Relaxed structures from a DFT study of MoF5 adsorbed on Mo/Si-terminated tetragonal MoSi2(110)

They can include metastable forms and reference structures, such as a clean host or a free molecule. Learned potentials proposed many of the starting structures, and made any amorphous part.

A slab (F5Mo29Si56), relaxed in rev-vdW-DF2 with the first 42 atoms held:
90
Lattice="12.0174 0 0 -6.0044 10.4182 0 0 0 25" pbc="T T F"
Si 10.746 0.245 6
Mo 8.155 0.744 6
Si 5.564 1.243 6
Si 3.021 1.733 6
Mo 0.43 2.232 6
Si 9.857 2.732 6
Si 7.314 3.222 6
Mo 4.723 3.721 6
Si 2.132 4.22 6
Si -0.411 4.71 6
Mo -3.002 5.209 6
Si 6.424 5.708 6
Si 3.881 6.198 6
Mo 1.29 6.697 6
Si -1.301 7.197 6
Si -3.844 7.686 6
Mo 5.583 8.186 6
Si 2.992 8.685 6
Si 0.449 9.175 6
Mo -2.142 9.674 6
Si -4.733 10.173 6
Mo 0 0 8.274
Si 9.426 0.499 8.274
Si 6.884 0.989 8.274
Mo 4.293 1.488 8.274
Si 1.702 1.988 8.274
Si -0.841 2.477 8.274
Mo 8.585 2.977 8.274
Si 5.994 3.476 8.274
Si 3.451 3.966 8.274
Mo 0.86 4.465 8.274
Si -1.731 4.964 8.274
Si 7.744 5.454 8.274
Mo 5.153 5.953 8.274
Si 2.562 6.452 8.274
Si 0.019 6.942 8.274
Mo -2.572 7.441 8.274
Si 6.854 7.941 8.274
Si 4.312 8.431 8.274
Mo 1.721 8.93 8.274
Si -0.871 9.429 8.274
Si -3.413 9.919 8.274
Mo 8.153 0.745 10.517
Mo 0.427 2.215 10.529
Mo 4.726 3.739 10.529
Mo -3 5.208 10.517
Mo 1.29 6.697 10.518
Si -3.824 7.683 10.531
Mo 5.583 8.186 10.529
Si 2.972 8.688 10.531
Mo -2.142 9.675 10.518
Si 10.744 0.244 10.582
Si 5.563 1.251 10.57
Si 3.018 1.737 10.573
Si 9.861 2.729 10.573
Si 7.309 3.224 10.573
Si 2.135 4.216 10.573
Si -0.41 4.702 10.57
Si 6.426 5.709 10.582
Si 3.88 6.2 10.584
Si -1.286 7.191 10.571
Si 0.434 9.181 10.571
Si -4.731 10.171 10.584
Mo 4.295 1.515 12.719
Mo 8.585 2.977 12.719
Mo 0.858 4.438 12.719
Mo -2.564 7.44 12.703
Si 6.952 7.924 12.741
Si 4.214 8.447 12.74
Mo 1.713 8.932 12.703
Si 9.37 0.522 12.821
Si 6.895 0.987 12.83
Si 1.659 1.988 12.837
Si -0.81 2.458 12.838
Si 5.963 3.495 12.838
Si 3.493 3.966 12.837
Si -1.742 4.966 12.83
Si 7.8 5.431 12.821
Mo 5.171 6.04 12.822
Si 2.493 6.441 12.83
Si 0.047 6.93 12.847
Si -0.899 9.442 12.847
Si -3.345 9.931 12.829
Mo 5.994 10.332 12.822
Mo 5.582 8.186 14.85
F 5.197 6.204 14.984
F 5.966 10.168 14.984
F 7.508 7.811 15.071
F 3.657 8.562 15.07
F 5.584 8.186 16.76

A slab (F5Mo29Si56), relaxed in rev-vdW-DF2 with the first 42 atoms held:
90
Lattice="12.0174 0 0 -6.0044 10.4182 0 0 0 25" pbc="T T F"
Si 10.746 0.245 6
Mo 8.155 0.744 6
Si 5.564 1.243 6
Si 3.021 1.733 6
Mo 0.43 2.232 6
Si 9.857 2.732 6
Si 7.314 3.222 6
Mo 4.723 3.721 6
Si 2.132 4.22 6
Si -0.411 4.71 6
Mo -3.002 5.209 6
Si 6.424 5.708 6
Si 3.881 6.198 6
Mo 1.29 6.697 6
Si -1.301 7.197 6
Si -3.844 7.686 6
Mo 5.583 8.186 6
Si 2.992 8.685 6
Si 0.449 9.175 6
Mo -2.142 9.674 6
Si -4.733 10.173 6
Mo 0 0 8.274
Si 9.426 0.499 8.274
Si 6.884 0.989 8.274
Mo 4.293 1.488 8.274
Si 1.702 1.988 8.274
Si -0.841 2.477 8.274
Mo 8.585 2.977 8.274
Si 5.994 3.476 8.274
Si 3.451 3.966 8.274
Mo 0.86 4.465 8.274
Si -1.731 4.964 8.274
Si 7.744 5.454 8.274
Mo 5.153 5.953 8.274
Si 2.562 6.452 8.274
Si 0.019 6.942 8.274
Mo -2.572 7.441 8.274
Si 6.854 7.941 8.274
Si 4.312 8.431 8.274
Mo 1.721 8.93 8.274
Si -0.871 9.429 8.274
Si -3.413 9.919 8.274
Mo 8.155 0.745 10.518
Mo 0.428 2.233 10.517
Mo 4.72 3.703 10.529
Mo -2.999 5.227 10.529
Mo 1.292 6.697 10.516
Mo 5.583 8.185 10.518
Si 0.468 9.171 10.531
Mo -2.142 9.674 10.529
Si -4.752 10.177 10.531
Si 10.731 0.251 10.571
Si 5.566 1.242 10.584
Si 3.019 1.732 10.582
Si 9.855 2.739 10.57
Si 7.31 3.225 10.573
Si 2.136 4.217 10.573
Si -0.416 4.713 10.573
Si 6.427 5.705 10.573
Si 3.883 6.191 10.57
Si -1.298 7.198 10.582
Si -3.845 7.688 10.584
Si 3.007 8.679 10.571
Mo 12.01 0.002 12.703
Mo 8.587 3.003 12.719
Mo 0.86 4.465 12.719
Mo 5.151 5.927 12.719
Mo 1.728 8.928 12.703
Si -0.773 9.412 12.74
Si -3.511 9.935 12.742
Si 9.399 0.512 12.847
Si 6.952 1.001 12.829
Mo 4.274 1.402 12.822
Si 1.645 2.011 12.821
Si -0.83 2.475 12.83
Si 5.952 3.476 12.837
Si 3.482 3.947 12.838
Si -1.762 4.983 12.838
Si 7.786 5.454 12.837
Si 2.55 6.454 12.83
Si 0.075 6.919 12.821
Mo -2.553 7.528 12.822
Si 6.786 7.929 12.83
Si 4.339 8.418 12.847
Mo -2.14 9.673 14.85
F 4.25 1.237 14.985
F -2.523 7.691 14.985
F -0.214 9.298 15.068
F -4.066 10.047 15.073
F -2.138 9.673 16.76

A slab (F5Mo29Si56, net moment 0.1 μB), relaxed in rev-vdW-DF2 with the first 42 atoms held:
90
Lattice="12.0174 0 0 -6.0044 10.4182 0 0 0 25" pbc="T T F"
Si 10.746 0.245 6
Mo 8.155 0.744 6
Si 5.564 1.243 6
Si 3.021 1.733 6
Mo 0.43 2.232 6
Si 9.857 2.732 6
Si 7.314 3.222 6
Mo 4.723 3.721 6
Si 2.132 4.22 6
Si -0.411 4.71 6
Mo -3.002 5.209 6
Si 6.424 5.708 6
Si 3.881 6.198 6
Mo 1.29 6.697 6
Si -1.301 7.197 6
Si -3.844 7.686 6
Mo 5.583 8.186 6
Si 2.992 8.685 6
Si 0.449 9.175 6
Mo -2.142 9.674 6
Si -4.733 10.173 6
Mo 0 0 8.274
Si 9.426 0.499 8.274
Si 6.884 0.989 8.274
Mo 4.293 1.488 8.274
Si 1.702 1.988 8.274
Si -0.841 2.477 8.274
Mo 8.585 2.977 8.274
Si 5.994 3.476 8.274
Si 3.451 3.966 8.274
Mo 0.86 4.465 8.274
Si -1.731 4.964 8.274
Si 7.744 5.454 8.274
Mo 5.153 5.953 8.274
Si 2.562 6.452 8.274
Si 0.019 6.942 8.274
Mo -2.572 7.441 8.274
Si 6.854 7.941 8.274
Si 4.312 8.431 8.274
Mo 1.721 8.93 8.274
Si -0.871 9.429 8.274
Si -3.413 9.919 8.274
Mo 8.155 0.744 10.511
Mo 0.432 2.248 10.536
Mo 4.716 3.727 10.519
Mo -3.004 5.22 10.526
Mo 1.292 6.686 10.526
Mo 5.59 8.18 10.52
Mo -2.144 9.658 10.537
Si 10.749 0.238 10.567
Si 5.561 1.25 10.567
Si 3.015 1.734 10.573
Si 9.853 2.718 10.557
Si 7.303 3.215 10.557
Si 2.124 4.226 10.588
Si -0.41 4.714 10.569
Si 6.428 5.709 10.568
Si 3.877 6.197 10.569
Si -1.302 7.192 10.568
Si -3.837 7.68 10.588
Si 3.002 8.691 10.557
Si 0.452 9.188 10.556
Si -4.726 10.172 10.573
Mo 4.279 1.495 12.719
Mo 8.571 2.949 12.701
Mo 5.153 5.954 12.712
Mo 1.733 8.957 12.701
Mo -5.991 10.412 12.719
Si 9.412 0.506 12.812
Si 6.898 0.983 12.812
Si 1.672 2.011 12.844
Si -0.839 2.416 12.827
Si 5.964 3.475 12.816
Si 3.461 3.968 12.828
Mo 0.811 4.51 12.828
Si -1.786 4.838 12.766
Si 7.719 5.413 12.83
Si 2.587 6.493 12.831
Si 0.073 7.067 12.764
Mo -2.523 7.395 12.828
Si 6.845 7.939 12.827
Si 4.341 8.431 12.816
Si -0.873 9.49 12.826
Si -3.384 9.896 12.844
Mo -0.856 5.955 14.829
F 0.694 4.662 14.975
F -2.41 7.242 14.977
F -2.082 4.418 15.088
F 0.373 7.485 15.095
F -0.86 5.954 16.73

A slab (F5Mo29Si56, net moment 0.1 μB), relaxed in rev-vdW-DF2 with the first 42 atoms held:
90
Lattice="12.0174 0 0 -6.0044 10.4182 0 0 0 25" pbc="T T F"
Si 10.746 0.245 6
Mo 8.155 0.744 6
Si 5.564 1.243 6
Si 3.021 1.733 6
Mo 0.43 2.232 6
Si 9.857 2.732 6
Si 7.314 3.222 6
Mo 4.723 3.721 6
Si 2.132 4.22 6
Si -0.411 4.71 6
Mo -3.002 5.209 6
Si 6.424 5.708 6
Si 3.881 6.198 6
Mo 1.29 6.697 6
Si -1.301 7.197 6
Si -3.844 7.686 6
Mo 5.583 8.186 6
Si 2.992 8.685 6
Si 0.449 9.175 6
Mo -2.142 9.674 6
Si -4.733 10.173 6
Mo 0 0 8.274
Si 9.426 0.499 8.274
Si 6.884 0.989 8.274
Mo 4.293 1.488 8.274
Si 1.702 1.988 8.274
Si -0.841 2.477 8.274
Mo 8.585 2.977 8.274
Si 5.994 3.476 8.274
Si 3.451 3.966 8.274
Mo 0.86 4.465 8.274
Si -1.731 4.964 8.274
Si 7.744 5.454 8.274
Mo 5.153 5.953 8.274
Si 2.562 6.452 8.274
Si 0.019 6.942 8.274
Mo -2.572 7.441 8.274
Si 6.854 7.941 8.274
Si 4.312 8.431 8.274
Mo 1.721 8.93 8.274
Si -0.871 9.429 8.274
Si -3.413 9.919 8.274
Mo 8.147 0.725 10.537
Mo 0.429 2.225 10.509
Mo 4.724 3.728 10.509
Mo -2.994 5.228 10.537
Mo 1.297 6.708 10.526
Mo 5.583 8.186 10.53
Mo -2.148 9.663 10.526
Si 10.738 0.244 10.571
Si 5.564 1.259 10.561
Si 3.014 1.742 10.557
Si 9.853 2.725 10.561
Si 7.318 3.228 10.561
Si 2.139 4.211 10.557
Si -0.411 4.694 10.561
Si 6.433 5.709 10.571
Si 3.883 6.201 10.569
Si -1.299 7.201 10.567
Si -3.837 7.691 10.591
Si 2.985 8.68 10.591
Si 0.447 9.17 10.566
Si -4.734 10.17 10.57
Mo 4.283 1.519 12.708
Mo 8.585 2.975 12.711
Mo 0.869 4.434 12.708
Mo 5.163 5.96 12.716
Mo 6.003 10.411 12.716
Si 9.381 0.487 12.844
Si 6.899 1.049 12.833
Si 1.677 1.966 12.81
Si -0.821 2.457 12.809
Si 5.974 3.496 12.808
Si 3.476 3.987 12.81
Si -1.746 4.902 12.832
Si 7.789 5.465 12.845
Si 2.578 6.419 12.83
Si 0.022 6.803 12.763
Mo -2.506 7.463 12.826
Si 6.84 7.938 12.835
Si 4.326 8.434 12.835
Mo 1.654 8.908 12.826
Si -0.874 9.568 12.762
Si -3.429 9.952 12.83
Mo -0.426 8.185 14.824
F -2.342 7.558 14.974
F 1.489 8.816 14.973
F 0.155 6.307 15.084
F -1.006 10.066 15.08
F -0.426 8.184 16.726
